Relaxed surfaces of Pt12Si5 (P4/n)

Miller indices refer to the conventional cell with roughly a = 13.6 Å, c = 5.6 Å. A slab's termination, or an adsorbate's site, needn't be the most stable one. Unless it was free, the lattice is the bulk crystal's, which may come from another functional.

A (100) slab (48 Pt and 20 Si atoms), relaxed in r2SCAN:
68
Lattice="5.5615 0 0 0 13.4615 0 0 0 26.6952" pbc="T T F"
Pt 3.255 5.923 7.34
Pt 5.465 12.568 7.429
Si 5.56 5.089 7.608
Si 3.175 11.798 7.724
Pt 4.27 3.1 7.844
Pt 1.548 3.269 7.813
Pt 0.58 7.354 7.805
Pt 2.574 0.601 7.916
Pt 1.591 10.006 7.891
Pt 4.436 9.775 7.959
Si 0.269 1.286 8.15
Si 2.853 8.007 8.269
Pt 1.549 5.408 9.579
Pt 4.305 5.338 9.72
Pt 1.6 12.132 9.689
Pt 4.409 12.041 9.845
Si 2.918 3.325 9.866
Si 0.26 10.018 9.95
Pt 4.396 1.366 10.073
Pt 4.337 8.113 10.232
Pt 1.588 1.433 10.467
Pt 1.581 7.982 10.542
Si 0.218 5.98 11.487
Si 2.843 12.431 11.668
Pt 4.367 3.583 11.848
Pt 1.596 3.905 11.926
Pt 1.496 10.34 12.019
Pt 0.315 12.955 12.099
Pt 3.34 6.148 12.247
Pt 4.297 10.55 12.152
Si 0.266 1.855 12.497
Si 2.995 8.525 12.492
Pt 3.354 1.049 12.639
Pt 5.461 8.033 12.855
Pt 0.1 5.428 13.84
Pt 2.208 12.412 14.056
Si 2.566 4.936 14.203
Si 5.295 11.606 14.198
Pt 2.221 7.313 14.448
Pt 1.265 2.912 14.544
Pt 5.247 0.507 14.597
Pt 4.066 3.121 14.676
Pt 3.965 9.556 14.77
Pt 1.195 9.879 14.847
Si 2.719 1.031 15.027
Si 5.343 7.482 15.208
Pt 3.98 5.48 16.153
Pt 3.973 12.028 16.228
Pt 1.224 5.349 16.463
Pt 1.165 12.096 16.622
Si 5.302 3.443 16.745
Si 2.644 10.137 16.829
Pt 1.153 1.42 16.85
Pt 3.961 1.329 17.006
Pt 1.257 8.124 16.975
Pt 4.013 8.054 17.116
Si 2.708 5.454 18.426
Si 5.293 12.175 18.546
Pt 1.126 3.687 18.736
Pt 3.97 3.455 18.805
Pt 2.988 12.86 18.779
Pt 4.981 6.108 18.89
Pt 4.013 10.193 18.882
Pt 1.291 10.362 18.851
Si 2.386 1.664 18.972
Si 0.001 8.372 19.088
Pt 0.096 0.893 19.266
Pt 2.306 7.538 19.355

A (110) slab (96 Pt and 40 Si atoms), relaxed in r2SCAN with the first 80 atoms held:
136
Lattice="5.5615 0 0 0 19.0374 0 0 0 34.2538" pbc="T T F"
Pt 4.194 3.548 11.539
Pt 1.367 13.067 11.539
Pt 1.415 3.628 11.801
Si 5.194 8.77 11.815
Pt 4.147 13.147 11.801
Si 0.368 18.289 11.815
Si 2.875 5.393 12.811
Si 2.686 14.911 12.811
Pt 1.717 1.066 12.984
Pt 3.845 10.584 12.984
Pt 4.498 1.223 13.155
Pt 1.063 10.741 13.155
Pt 5.346 5.328 13.454
Pt 1.063 7.954 13.497
Pt 0.215 14.847 13.454
Pt 4.498 17.473 13.497
Pt 3.845 7.783 13.654
Pt 1.717 17.301 13.654
Si 0.368 2.905 13.971
Si 5.194 12.424 13.971
Pt 3.351 3.563 14.365
Pt 2.21 13.082 14.365
Si 3.092 0 14.72
Si 2.47 9.519 14.72
Pt 2.21 5.956 15.075
Pt 3.351 15.474 15.075
Si 5.194 6.614 15.469
Si 0.368 16.132 15.469
Pt 1.717 1.736 15.786
Pt 3.845 11.255 15.786
Pt 4.498 1.565 15.943
Pt 1.063 11.083 15.943
Pt 0.215 4.191 15.986
Pt 5.346 13.709 15.986
Pt 1.063 8.296 16.285
Pt 4.498 17.815 16.285
Pt 3.845 8.453 16.456
Pt 1.717 17.972 16.456
Si 2.686 4.126 16.629
Si 2.875 13.645 16.629
Si 0.368 0.749 17.625
Pt 4.147 5.891 17.639
Si 5.194 10.267 17.625
Pt 1.415 15.409 17.639
Pt 1.367 5.971 17.901
Pt 4.194 15.49 17.901
Pt 3.351 0.355 18.283
Pt 1.415 2.919 18.348
Pt 4.194 3.181 18.268
Pt 2.21 9.874 18.283
Pt 4.147 12.438 18.348
Pt 1.367 12.699 18.268
Si 2.875 7.61 18.846
Si 2.686 17.129 18.846
Pt 5.346 8.252 18.911
Pt 0.215 17.771 18.911
Si 0 4.759 19.479
Si 0 14.278 19.479
Pt 5.346 1.266 20.048
Pt 0.215 10.785 20.048
Si 2.875 1.909 20.113
Si 2.686 11.427 20.113
Pt 1.415 6.599 20.611
Pt 4.147 16.118 20.611
Pt 4.194 6.338 20.691
Pt 3.351 9.164 20.676
Pt 1.367 15.857 20.691
Pt 2.21 18.683 20.676
Pt 1.367 3.548 21.058
Pt 4.194 13.067 21.058
Pt 4.147 3.628 21.319
Si 0.368 8.77 21.334
Pt 1.415 13.147 21.319
Si 5.194 18.289 21.334
Si 2.686 5.393 22.33
Si 2.875 14.911 22.33
Pt 3.845 1.066 22.503
Pt 1.717 10.584 22.503
Pt 1.063 1.223 22.674
Pt 4.498 10.741 22.674
Si 2.935 4.31 7.709
Si 2.626 13.828 7.709
Pt 4.181 6.136 8.346
Pt 1.381 15.655 8.346
Pt 1.333 5.888 8.362
Pt 4.228 15.407 8.362
Pt 1.28 3.021 8.745
Pt 4.281 12.539 8.745
Pt 2.066 0.274 8.83
Pt 4.093 2.677 8.837
Pt 3.495 9.792 8.83
Pt 1.468 12.196 8.837
Si 2.585 7.676 9.284
Si 2.976 17.195 9.284
Pt 0.172 8.29 9.435
Pt 5.39 17.809 9.435
Si 5.447 4.669 9.863
Si 0.115 14.188 9.863
Pt 0.129 1.288 10.609
Si 2.598 1.862 10.555
Pt 5.432 10.806 10.609
Si 2.963 11.381 10.555
Pt 4.084 6.621 11.094
Pt 1.478 16.14 11.094
Pt 1.299 6.311 11.197
Pt 2.215 9.143 11.186
Pt 4.262 15.83 11.197
Pt 3.346 18.662 11.186
Pt 0.282 5.289 22.914
Pt 5.279 14.807 22.914
Pt 4.513 7.945 23.03
Pt 1.048 17.464 23.03
Pt 1.758 7.768 23.113
Pt 3.804 17.287 23.113
Si 5.074 2.864 23.592
Si 0.487 12.383 23.592
Pt 2.475 3.462 23.719
Pt 3.087 12.98 23.719
Si 2.483 0.07 24.289
Si 3.078 9.588 24.289
Pt 3.355 5.916 24.618
Pt 2.207 15.435 24.618
Si 0.173 6.588 24.926
Si 5.389 16.107 24.926
Pt 3.817 1.753 25.445
Pt 5.444 4.237 25.404
Pt 1.744 11.272 25.445
Pt 0.118 13.756 25.404
Pt 1.07 1.76 25.487
Pt 4.492 11.279 25.487
Pt 1.669 8.212 25.821
Pt 4.397 8.326 25.848
Pt 3.892 17.731 25.821
Pt 1.165 17.845 25.848
Si 5.229 0.39 26.694
Si 0.333 9.909 26.694

A (101) slab (96 Pt and 40 Si atoms), relaxed in r2SCAN with the first 57 atoms held:
136
Lattice="13.4615 0 0 0 14.5651 0 0 0 24.2699" pbc="T T F"
Pt 1.384 0.919 10.252
Pt 5.433 4.621 10.348
Pt 10.57 9.844 10.28
Si 11.664 12.327 10.303
Pt 0.493 5.528 10.438
Si 7.512 6.089 10.372
Pt 7.995 1.06 10.521
Pt 5.346 0.043 10.614
Pt 1.264 8.361 10.566
Si 1.841 3.384 10.694
Si 11.621 5.11 10.776
Pt 12.197 0.133 10.904
Pt 5.466 7.434 10.949
Pt 8.115 8.451 10.855
Pt 12.968 2.966 11.032
Si 5.949 2.406 11.098
Pt 8.028 3.873 11.122
Pt 12.077 7.575 11.217
Si 1.798 10.732 11.166
Pt 2.891 13.215 11.19
Si 5.829 9.832 11.334
Pt 3.106 6.056 11.467
Pt 7.828 11.198 11.489
Pt 9.837 13.356 11.51
Pt 12.867 10.734 11.681
Pt 9.622 6.182 11.793
Si 10.096 1.137 12.02
Pt 3.607 3.364 12.25
Si 10.096 8.538 12.307
Si 0.782 14.152 12.262
Pt 10.597 3.619 12.525
Si 0.902 6.934 12.531
Pt 3.867 10.883 12.48
Pt 7.224 13.709 12.611
Si 4.89 13.174 12.667
Pt 1.394 1.766 12.91
Pt 10.338 10.897 12.855
Pt 1.097 4.541 13.005
Si 4.933 6.178 13.048
Pt 5.336 1.319 13.095
Pt 8.123 1.899 13.184
Pt 6.136 4.077 13.196
Pt 1.393 9.199 13.227
Pt 1.298 12.054 13.294
Pt 12.164 13.129 13.315
Pt 12.069 1.419 13.382
Pt 7.326 6.54 13.413
Pt 5.338 8.719 13.426
Pt 8.125 9.298 13.515
Si 8.528 4.439 13.562
Pt 12.365 6.077 13.605
Pt 12.067 8.852 13.699
Pt 3.124 14.286 13.755
Si 8.571 12.009 13.943
Pt 6.238 11.474 13.999
Si 12.56 3.684 14.079
Pt 2.864 6.999 14.085
Pt 3.551 1.212 7.291
Si 10.119 6.45 7.359
Pt 3.823 8.629 7.528
Si 0.661 12.067 7.479
Pt 1.28 14.336 7.718
Pt 6.162 1.772 7.793
Pt 10.5 1.047 7.853
Pt 1.314 2.593 7.868
Si 0.625 4.85 7.877
Pt 10.483 8.66 7.87
Pt 1.447 9.874 7.909
Si 4.872 10.797 7.886
Pt 5.389 13.733 7.911
Si 5.051 3.882 8.038
Pt 7.149 11.629 8.022
Pt 1.458 7.087 8.074
Pt 8.052 14.256 8.052
Pt 7.403 4.263 8.19
Pt 5.334 6.361 8.194
Pt 12.124 13.512 8.201
Si 8.486 2.172 8.331
Pt 8.079 7.039 8.305
Pt 12.297 10.731 8.341
Pt 12.178 3.476 8.366
Pt 12.21 6.363 8.423
Pt 3.038 12.167 8.386
Si 12.895 1.214 8.573
Pt 6.31 9.058 8.746
Si 8.629 9.818 8.705
Si 13.018 8.555 8.814
Pt 2.908 4.793 8.857
Pt 9.714 12.162 8.881
Si 3.392 14.441 9.134
Pt 9.876 5.01 9.165
Si 3.45 7.242 9.419
Pt 3.89 2.324 9.715
Pt 0.648 12.365 9.897
Pt 3.629 9.715 9.994
Pt 10.293 2.434 10.069
Si 7.684 13.175 10.085
Pt 5.442 11.877 10.161
Pt 9.759 14.336 14.03
Si 3.33 2.212 14.348
Pt 9.91 7.212 14.308
Si 12.727 11.032 14.319
Si 3.381 9.582 14.603
Pt 3.825 4.585 14.93
Si 7.018 0.96 15.14
Pt 10.304 4.605 15.205
Pt 3.742 11.925 15.201
Pt 0.42 0.509 15.253
Pt 1.319 3.196 15.413
Pt 10.489 12.032 15.538
Pt 7.914 3.189 15.649
Pt 5.448 6.892 15.605
Si 11.654 14.37 15.624
Si 1.72 5.575 15.686
Si 7.477 8.31 15.71
Pt 1.371 10.418 15.747
Pt 7.871 13.462 15.841
Pt 5.229 2.389 15.851
Si 11.742 7.424 15.903
Pt 0.635 7.763 15.906
Si 1.962 13.295 15.872
Pt 8.139 10.67 16.018
Pt 5.208 14.17 16.014
Pt 12.055 2.483 16.059
Si 6.028 4.65 16.053
Pt 12.873 5.259 16.134
Pt 8.048 6.026 16.107
Pt 5.498 9.7 16.081
Pt 13.19 12.548 16.155
Pt 2.896 0.929 16.267
Pt 12.164 9.894 16.283
Pt 3.237 8.249 16.449
Si 6.026 11.974 16.37
Pt 9.728 0.804 16.481
Pt 9.763 8.549 16.585
Si 9.947 3.043 16.883

A (001) slab (96 Pt and 40 Si atoms), relaxed in r2SCAN with the first 50 atoms held:
136
Lattice="13.4615 0 0 0 13.4615 0 0 0 26.4839" pbc="T T F"
Pt 3.124 1.394 11.525
Pt 5.336 3.124 11.525
Pt 1.394 3.607 11.525
Pt 3.607 5.336 11.525
Pt 12.069 3.106 11.828
Pt 8.123 3.625 11.828
Pt 3.106 8.123 11.828
Pt 3.625 12.069 11.828
Pt 9.595 1.264 11.876
Pt 10.597 5.466 11.876
Pt 5.466 9.595 11.876
Pt 1.264 10.597 11.876
Pt 9.622 8.115 12.178
Pt 12.077 9.622 12.178
Pt 8.115 10.57 12.178
Pt 10.57 12.077 12.178
Pt 5.634 0.595 12.671
Pt 0.595 1.097 12.671
Pt 6.136 5.634 12.671
Pt 1.097 6.136 12.671
Si 3.365 3.365 12.931
Si 11.664 0.902 13.148
Si 8.528 5.829 13.148
Si 0.902 8.528 13.148
Si 5.829 11.664 13.148
Si 7.633 1.798 13.336
Si 12.56 4.933 13.336
Si 4.933 7.633 13.336
Si 1.798 12.56 13.336
Si 10.096 10.096 13.553
Pt 12.365 7.326 13.812
Pt 7.326 7.828 13.812
Pt 12.867 12.365 13.812
Pt 7.828 12.867 13.812
Pt 2.891 1.384 14.306
Pt 5.346 2.891 14.306
Pt 1.384 3.839 14.306
Pt 3.839 5.346 14.306
Pt 12.197 2.864 14.608
Pt 7.995 3.867 14.608
Pt 2.864 7.995 14.608
Pt 3.867 12.197 14.608
Pt 9.837 1.393 14.656
Pt 10.356 5.338 14.656
Pt 5.338 9.837 14.656
Pt 1.393 10.356 14.656
Pt 9.854 8.125 14.959
Pt 12.067 9.854 14.959
Pt 8.125 10.338 14.959
Pt 10.338 12.067 14.959
Pt 5.467 0.428 7.69
Si 7.403 1.824 7.962
Si 10.08 10.054 8.218
Si 6.089 11.68 8.179
Pt 8.115 13.051 8.322
Pt 2.989 1.401 8.734
Pt 5.287 2.968 8.701
Pt 1.542 3.797 8.836
Pt 3.869 5.315 8.837
Pt 8.044 3.777 9.039
Pt 9.969 1.479 9.112
Pt 5.255 9.703 9.088
Pt 3.777 12.145 9.064
Pt 12.338 2.917 9.172
Pt 10.361 5.416 9.191
Pt 2.978 7.981 9.156
Pt 1.282 10.315 9.201
Pt 8.017 10.431 9.27
Pt 10.522 12.061 9.308
Pt 9.63 8.096 9.371
Pt 12.049 9.621 9.368
Si 4.861 0.759 10.044
Si 0.841 1.791 9.997
Si 6.015 4.897 9.977
Si 1.836 5.978 9.964
Pt 12.975 5.433 10.066
Pt 1.314 12.937 10.116
Pt 5.49 7.243 10.198
Pt 7.181 1.37 10.369
Si 10.117 3.42 10.395
Si 3.308 10.108 10.38
Si 12.754 11.549 10.544
Pt 12.196 0.445 10.583
Pt 8.023 6.192 10.598
Si 11.566 7.423 10.582
Pt 0.463 7.976 10.61
Si 7.49 8.578 10.677
Pt 6.318 12.204 10.69
Si 8.704 12.671 10.735
Si 1.776 5.943 15.523
Pt 7.281 1.265 15.836
Si 0.814 1.964 15.797
Si 5.965 4.698 15.798
Pt 5.454 7.082 15.777
Pt 1.279 13.035 15.795
Si 4.868 0.728 15.856
Pt 12.893 5.481 15.894
Si 10.054 3.372 16.039
Si 3.347 10.13 16.041
Pt 12.121 0.535 16.128
Pt 8.098 6.309 16.113
Pt 0.49 8.059 16.134
Pt 6.207 12.184 16.256
Si 7.433 8.612 16.414
Si 12.601 11.669 16.417
Si 11.6 7.581 16.498
Si 8.52 12.687 16.513
Pt 3.025 1.375 17.2
Pt 5.501 2.763 17.239
Pt 1.264 3.831 17.272
Pt 3.385 5.779 17.251
Pt 9.611 1.303 17.443
Pt 8.114 3.618 17.43
Pt 5.396 9.715 17.415
Pt 3.712 12.062 17.394
Pt 10.41 5.445 17.491
Pt 1.221 10.666 17.473
Pt 11.886 3.079 17.57
Pt 2.861 8.47 17.687
Pt 8.106 10.51 17.704
Pt 9.732 8.31 17.845
Pt 12.003 9.807 17.839
Pt 10.444 12.07 17.762
Si 3.498 3.578 17.914
Pt 5.987 5.296 18.171
Pt 0.464 1.386 18.261
Si 4.9 7.483 18.274
Si 1.767 12.896 18.383
Si 11.607 0.756 18.546
Si 12.767 5.054 18.453
Si 8.317 5.82 18.499
Si 0.553 8.569 18.558
Pt 1.21 6.344 18.721
Pt 7.181 7.871 18.702
Pt 12.039 7.244 18.898
Pt 12.956 12.312 18.857
